Relaxed structures: P4/nmm SmSF(001) on Pm-3m KMnF3(100)

5 cells of SmSF(001) on 2 of KMnF3(100), with [2-10] along [001]; the film is strained by −3.9% and −3.9% in the plane and +4.6% along its normal. The learned potential PET-MAD placed the film on the substrate, for up to three pairs of terminations. DFT then relaxed up to 6 Å on each side of the interface, with the rest of the substrate held and the rest of the film rigid, and the same atoms of each slab alone.

The interface (90 F, 20 K, 20 Mn, 30 S and 30 Sm atoms), relaxed in r2SCAN+rVV10:
190
Lattice="5.8731 5.8731 0 -5.8731 5.8731 0 0 0 53.76" pbc="T T F"
F -2.935 2.935 7.237
F -0.009 5.875 7.235
F 5.864 5.875 7.235
F -2.935 8.809 7.237
K 0 2.938 7.45
K -2.93 5.878 7.448
K 2.943 5.878 7.448
K 0 8.811 7.45
F -1.469 1.468 9.241
Mn 2.935 2.936 9.182
F -4.404 4.408 9.236
F -1.467 4.405 9.239
F 1.469 4.408 9.236
F 4.406 4.405 9.239
Mn -0.001 5.872 9.181
Mn 5.872 5.872 9.181
F -4.403 7.34 9.239
F -1.469 7.341 9.241
F 1.47 7.34 9.239
Mn 2.935 8.809 9.182
K -0.002 2.937 11.227
F 2.935 2.936 11.175
F -5.871 5.873 11.173
K -2.939 5.874 11.225
F 0.002 5.873 11.173
K 2.934 5.874 11.225
K -0.002 8.81 11.227
F 2.935 8.809 11.175
Mn 0 0 13.149
F -1.468 1.468 13.149
F 1.468 1.468 13.149
Mn -2.937 2.937 13.149
Mn 2.937 2.937 13.149
F -4.405 4.405 13.149
F -1.468 4.405 13.149
F 1.468 4.405 13.149
F 4.405 4.405 13.149
Mn 0 5.873 13.149
F -1.468 7.341 13.149
F 1.468 7.341 13.149
F 0 0 15.225
F -2.937 2.937 15.225
K 0 2.937 15.225
F 2.937 2.937 15.225
K -2.937 5.873 15.225
F 0 5.873 15.225
K 2.936 5.873 15.225
K 0 8.81 15.225
Mn 0 0 17.302
F -1.468 1.468 17.302
F 1.468 1.468 17.302
Mn -2.937 2.937 17.302
Mn 2.937 2.937 17.302
F -4.405 4.405 17.302
F -1.468 4.405 17.302
F 1.468 4.405 17.302
F 4.405 4.405 17.302
Mn 0 5.873 17.302
F -1.468 7.341 17.302
F 1.468 7.341 17.302
F 0 0 19.378
F -2.937 2.937 19.378
K 0 2.937 19.378
F 2.937 2.937 19.378
K -2.937 5.873 19.378
F 0 5.873 19.378
K 2.936 5.873 19.378
K 0 8.81 19.378
F -1.528 4.5 21.274
F 1.564 4.464 21.273
F -4.345 7.245 21.273
F 4.309 7.281 21.273
Mn -0.029 0.06 21.477
Mn 2.877 2.907 21.477
Mn -2.876 2.966 21.476
Mn 0.03 5.812 21.477
F -1.449 7.333 21.499
F 1.476 7.36 21.499
F -1.476 10.258 21.499
F 1.449 10.285 21.499
K 0.001 8.809 23.092
K -2.937 5.872 23.27
K 2.937 5.875 23.269
F -0.237 0.523 23.57
F 2.412 2.696 23.57
F -2.412 3.172 23.57
F 0.239 5.347 23.57
K 0 2.935 24.516
F -1.312 7.295 24.713
F 1.512 7.496 24.714
F -1.513 10.121 24.712
F 1.312 10.32 24.714
Mn 0.207 6.156 25.463
Mn -2.65 8.601 25.463
Mn 2.652 9.015 25.464
Mn -0.208 11.459 25.463
F 2.08 4.197 26.267
F -1.263 5.012 26.264
F -4.609 6.726 26.267
F 3.795 7.542 26.264
S -3.609 4.036 27.746
S 4.77 5.195 27.746
S 1.104 6.542 27.746
S -2.263 7.702 27.745
S 0 2.933 27.858
Sm 2.306 4.144 28.645
Sm -1.211 5.238 28.645
Sm -4.661 6.5 28.645
Sm 3.568 7.594 28.645
Sm 0.001 8.805 28.917
F -0.584 1.141 30.298
F 1.792 2.348 30.298
F -1.791 3.517 30.298
F 0.585 4.724 30.298
F -2.936 5.869 30.252
F 2.937 5.869 30.252
F -0.613 7.018 30.34
F 1.788 8.191 30.34
F -1.787 9.419 30.34
F 0.615 10.593 30.34
Sm 0.001 2.932 31.865
Sm -3.512 4.11 31.922
Sm 4.696 5.293 31.922
Sm 1.178 6.445 31.922
Sm -2.36 7.628 31.923
S 2.35 4.107 32.837
S -1.174 5.282 32.837
S -4.698 6.456 32.837
S 3.524 7.631 32.837
S 0.001 8.805 32.837
S 0 2.93 34.946
S -3.524 4.105 34.946
S 4.699 5.279 34.946
S 1.175 6.454 34.946
S -2.349 7.628 34.946
Sm 2.349 4.104 35.883
Sm -1.175 5.279 35.883
Sm -4.698 6.454 35.883
Sm 3.524 7.628 35.883
Sm 0 8.803 35.883
F -0.586 1.17 37.476
F 1.762 2.342 37.476
F -1.762 3.517 37.476
F 0.588 4.694 37.476
F -2.935 5.868 37.476
F 2.937 5.866 37.476
F -0.587 7.041 37.476
F 1.763 8.218 37.476
F -1.761 9.392 37.476
F 0.588 10.565 37.476
Sm 0 2.932 39.068
Sm -3.524 4.106 39.068
Sm 4.699 5.281 39.068
Sm 1.175 6.456 39.068
Sm -2.349 7.63 39.068
S 2.35 4.107 40.003
S -1.174 5.282 40.003
S -4.698 6.456 40.003
S 3.524 7.631 40.003
S 0.001 8.805 40.003
S 0 2.93 42.113
S -3.524 4.105 42.113
S 4.699 5.279 42.113
S 1.175 6.454 42.113
S -2.349 7.628 42.113
Sm 2.348 4.104 42.984
Sm -1.176 5.279 42.984
Sm -4.7 6.453 42.984
Sm 3.522 7.628 42.984
Sm -0.001 8.803 42.984
F -0.582 1.171 44.553
F 1.767 2.347 44.553
F -1.757 3.522 44.553
F 0.593 4.694 44.553
F -2.931 5.869 44.553
F 2.941 5.871 44.553
F -0.582 7.045 44.553
F 1.767 8.218 44.553
F -1.757 9.393 44.553
F 0.592 10.569 44.553
Sm 0.004 2.934 46.104
Sm -3.52 4.109 46.104
Sm 4.702 5.283 46.104
Sm 1.178 6.458 46.104
Sm -2.346 7.633 46.104
S 2.354 4.111 47.103
S -1.169 5.286 47.103
S -4.693 6.46 47.103
S 3.529 7.635 47.103
S 0.005 8.809 47.103

The strained slab of P4/nmm SmSF(001) alone (30 F, 30 S and 30 Sm atoms), relaxed in r2SCAN+rVV10:
90
Lattice="5.8731 5.8731 0 -5.8731 5.8731 0 0 0 33.6" pbc="T T F"
S 0.005 2.927 7.008
S -3.519 4.102 7.008
S 4.703 5.276 7.008
S 1.179 6.451 7.008
S -2.345 7.626 7.008
Sm 2.354 4.102 8.036
Sm -1.17 5.276 8.036
Sm -4.694 6.451 8.036
Sm 3.528 7.626 8.036
Sm 0.005 8.8 8.036
F -0.583 1.165 9.632
F 1.766 2.34 9.632
F -1.757 3.514 9.632
F 0.592 4.689 9.632
F -2.932 5.864 9.632
F 2.941 5.864 9.632
F -0.583 7.038 9.632
F 1.767 8.213 9.632
F -1.757 9.388 9.632
F 0.592 10.562 9.632
Sm 0.004 2.927 11.235
Sm -3.519 4.102 11.235
Sm 4.703 5.277 11.235
Sm 1.179 6.451 11.235
Sm -2.345 7.626 11.235
S 2.354 4.102 12.159
S -1.17 5.277 12.159
S -4.694 6.451 12.159
S 3.528 7.626 12.159
S 0.005 8.8 12.159
S 0.004 2.925 14.269
S -3.52 4.1 14.269
S 4.702 5.274 14.269
S 1.179 6.449 14.269
S -2.345 7.623 14.269
Sm 2.353 4.099 15.206
Sm -1.171 5.274 15.206
Sm -4.694 6.449 15.206
Sm 3.528 7.623 15.206
Sm 0.004 8.798 15.206
F -0.582 1.165 16.799
F 1.766 2.337 16.799
F -1.758 3.512 16.799
F 0.592 4.689 16.799
F -2.931 5.863 16.799
F 2.941 5.861 16.799
F -0.583 7.036 16.799
F 1.767 8.213 16.799
F -1.757 9.387 16.799
F 0.591 10.56 16.799
Sm 0.004 2.927 18.391
Sm -3.52 4.101 18.391
Sm 4.702 5.276 18.391
Sm 1.179 6.451 18.391
Sm -2.345 7.625 18.391
S 2.354 4.102 19.326
S -1.17 5.277 19.326
S -4.694 6.451 19.326
S 3.528 7.626 19.326
S 0.005 8.8 19.326
S 0.004 2.925 21.436
S -3.52 4.1 21.436
S 4.702 5.274 21.436
S 1.179 6.449 21.436
S -2.345 7.623 21.436
Sm 2.352 4.099 22.306
Sm -1.172 5.274 22.306
Sm -4.696 6.448 22.306
Sm 3.526 7.623 22.306
Sm 0.002 8.797 22.306
F -0.578 1.166 23.876
F 1.771 2.342 23.876
F -1.753 3.517 23.876
F 0.597 4.689 23.876
F -2.927 5.864 23.876
F 2.945 5.866 23.876
F -0.579 7.04 23.876
F 1.771 8.213 23.876
F -1.753 9.388 23.876
F 0.596 10.564 23.876
Sm 0.008 2.929 25.427
Sm -3.516 4.104 25.427
Sm 4.706 5.278 25.427
Sm 1.182 6.453 25.427
Sm -2.342 7.628 25.427
S 2.358 4.106 26.425
S -1.165 5.281 26.425
S -4.689 6.455 26.425
S 3.533 7.63 26.425
S 0.009 8.805 26.425

The interface (90 F, 20 K, 20 Mn, 30 S and 30 Sm atoms), relaxed in r2SCAN+rVV10:
190
Lattice="5.8731 5.8731 0 -5.8731 5.8731 0 0 0 53.76" pbc="T T F"
Mn -0.002 0.001 6.832
F -1.467 1.469 6.779
F 1.468 1.473 6.781
Mn 2.934 2.937 6.832
F -4.409 4.411 6.78
F -1.472 4.406 6.78
F 1.464 4.411 6.78
F 4.401 4.406 6.78
Mn -0.002 5.874 6.832
F -1.467 7.342 6.779
F 1.468 7.346 6.781
Mn 2.934 8.81 6.832
K 0 2.944 8.722
K -2.933 5.876 8.72
K 2.941 5.876 8.72
K 0 8.817 8.722
F 2.935 2.936 8.791
F -0.003 5.873 8.791
F 5.87 5.873 8.791
F 2.935 8.809 8.791
F 1.467 1.47 10.761
Mn 2.934 2.935 10.765
F -4.405 4.409 10.76
F -1.466 4.403 10.761
F 1.468 4.409 10.76
Mn -0.002 5.872 10.765
Mn 5.872 5.872 10.765
F -1.47 7.341 10.761
F 1.467 7.343 10.761
F 4.403 7.341 10.761
Mn 2.934 8.809 10.765
F -1.466 10.276 10.761
F 0 0 12.733
F -2.937 2.937 12.733
K 0 2.937 12.733
F 2.937 2.937 12.733
K -2.937 5.873 12.733
F 0 5.873 12.733
K 2.936 5.873 12.733
K 0 8.81 12.733
Mn 0 0 14.809
F -1.468 1.468 14.809
F 1.468 1.468 14.809
Mn -2.937 2.937 14.809
Mn 2.937 2.937 14.809
F -4.405 4.405 14.809
F -1.468 4.405 14.809
F 1.468 4.405 14.809
F 4.405 4.405 14.809
Mn 0 5.873 14.809
F -1.468 7.341 14.809
F 1.468 7.341 14.809
F 0 0 16.886
F -2.937 2.937 16.886
K 0 2.937 16.886
F 2.937 2.937 16.886
K -2.937 5.873 16.886
F 0 5.873 16.886
K 2.936 5.873 16.886
K 0 8.81 16.886
Mn 0 0 18.962
F -1.468 1.468 18.962
F 1.468 1.468 18.962
Mn -2.937 2.937 18.962
Mn 2.937 2.937 18.962
F -4.405 4.405 18.962
F -1.468 4.405 18.962
F 1.468 4.405 18.962
F 4.405 4.405 18.962
Mn 0 5.873 18.962
F -1.468 7.341 18.962
F 1.468 7.341 18.962
K -2.933 5.872 20.937
K -0.001 2.936 20.954
F 2.904 2.981 21.001
F 5.819 5.84 21.001
F 0.041 5.91 21.001
K 2.937 5.873 20.965
K -0.003 8.808 20.953
F 2.979 8.758 21.001
F 1.43 1.451 22.869
F -1.431 4.417 22.873
F -1.485 7.377 22.876
F 1.485 10.239 22.862
Mn -2.888 2.941 23.05
Mn 2.887 2.929 23.049
F 1.457 4.444 23.003
F 4.365 4.391 23.009
F 1.51 7.349 23.007
F 4.414 7.297 23.018
Mn 0.006 11.695 23.049
Mn -0.006 5.92 23.051
K -2.938 5.872 24.709
K -0.005 2.937 24.847
K 0.012 8.806 24.846
K 2.936 5.859 24.876
F 2.691 2.808 25.037
F -2.713 3.077 25.039
F -0.131 6.105 25.041
F 0.139 11.503 25.037
S -0.625 1.173 27.713
S 0.604 4.653 27.714
S -2.947 5.85 27.74
S 1.731 8.171 27.714
S -1.75 9.401 27.714
Sm 1.757 2.33 28.743
Sm -1.778 3.496 28.743
Sm -0.593 7.019 28.742
Sm 0.572 10.553 28.743
Sm 2.926 5.849 28.811
F -0.011 2.912 30.327
F -3.539 4.085 30.319
F 2.346 4.078 30.336
F -1.182 5.257 30.319
F 4.697 5.268 30.336
F -4.711 6.442 30.319
F 1.155 6.429 30.336
F -2.355 7.613 30.319
F 3.507 7.62 30.336
F -0.01 8.786 30.327
Sm -2.947 5.849 31.942
Sm -0.595 1.154 31.956
Sm 0.574 4.671 31.956
Sm 1.748 8.201 31.956
Sm -1.769 9.369 31.956
S 1.752 2.325 32.858
S -1.772 3.499 32.858
S 2.926 5.849 32.858
S -0.598 7.023 32.858
S 0.577 10.547 32.858
S -0.598 1.148 34.968
S 0.577 4.672 34.968
S -2.947 5.846 34.968
S 1.751 8.196 34.968
S -1.773 9.37 34.968
Sm 1.751 2.322 35.904
Sm -1.773 3.497 35.904
Sm 2.926 5.846 35.904
Sm -0.598 7.021 35.904
Sm 0.576 10.545 35.904
F -0.01 2.912 37.498
F -3.534 4.086 37.498
F 2.338 4.084 37.497
F -1.185 5.259 37.497
F 4.689 5.261 37.498
F -4.709 6.433 37.497
F 1.165 6.435 37.498
F -2.359 7.61 37.498
F 3.513 7.608 37.497
F -0.011 8.783 37.497
Sm -0.598 1.15 39.09
Sm 0.577 4.673 39.09
Sm -2.947 5.848 39.09
Sm 1.751 8.197 39.09
Sm -1.773 9.372 39.09
S 1.752 2.325 40.025
S -1.772 3.499 40.025
S 2.926 5.849 40.025
S -0.598 7.023 40.025
S 0.577 10.547 40.025
S -0.598 1.148 42.135
S 0.577 4.672 42.135
S -2.947 5.846 42.135
S 1.751 8.196 42.135
S -1.773 9.37 42.135
Sm 1.75 2.322 43.005
Sm -1.774 3.497 43.005
Sm 2.924 5.846 43.005
Sm -0.6 7.021 43.005
Sm 0.575 10.544 43.005
F -0.006 2.913 44.575
F -3.529 4.087 44.575
F 2.343 4.089 44.575
F -1.181 5.263 44.575
F 4.693 5.262 44.575
F -4.705 6.438 44.575
F 1.169 6.436 44.575
F -2.355 7.611 44.575
F 3.518 7.613 44.575
F -0.006 8.787 44.575
Sm -0.595 1.152 46.126
Sm 0.58 4.676 46.126
Sm -2.944 5.85 46.126
Sm 1.754 8.2 46.126
Sm -1.769 9.374 46.126
S 1.756 2.329 47.124
S -1.768 3.504 47.124
S 2.931 5.853 47.124
S -0.593 7.027 47.124
S 0.582 10.551 47.124
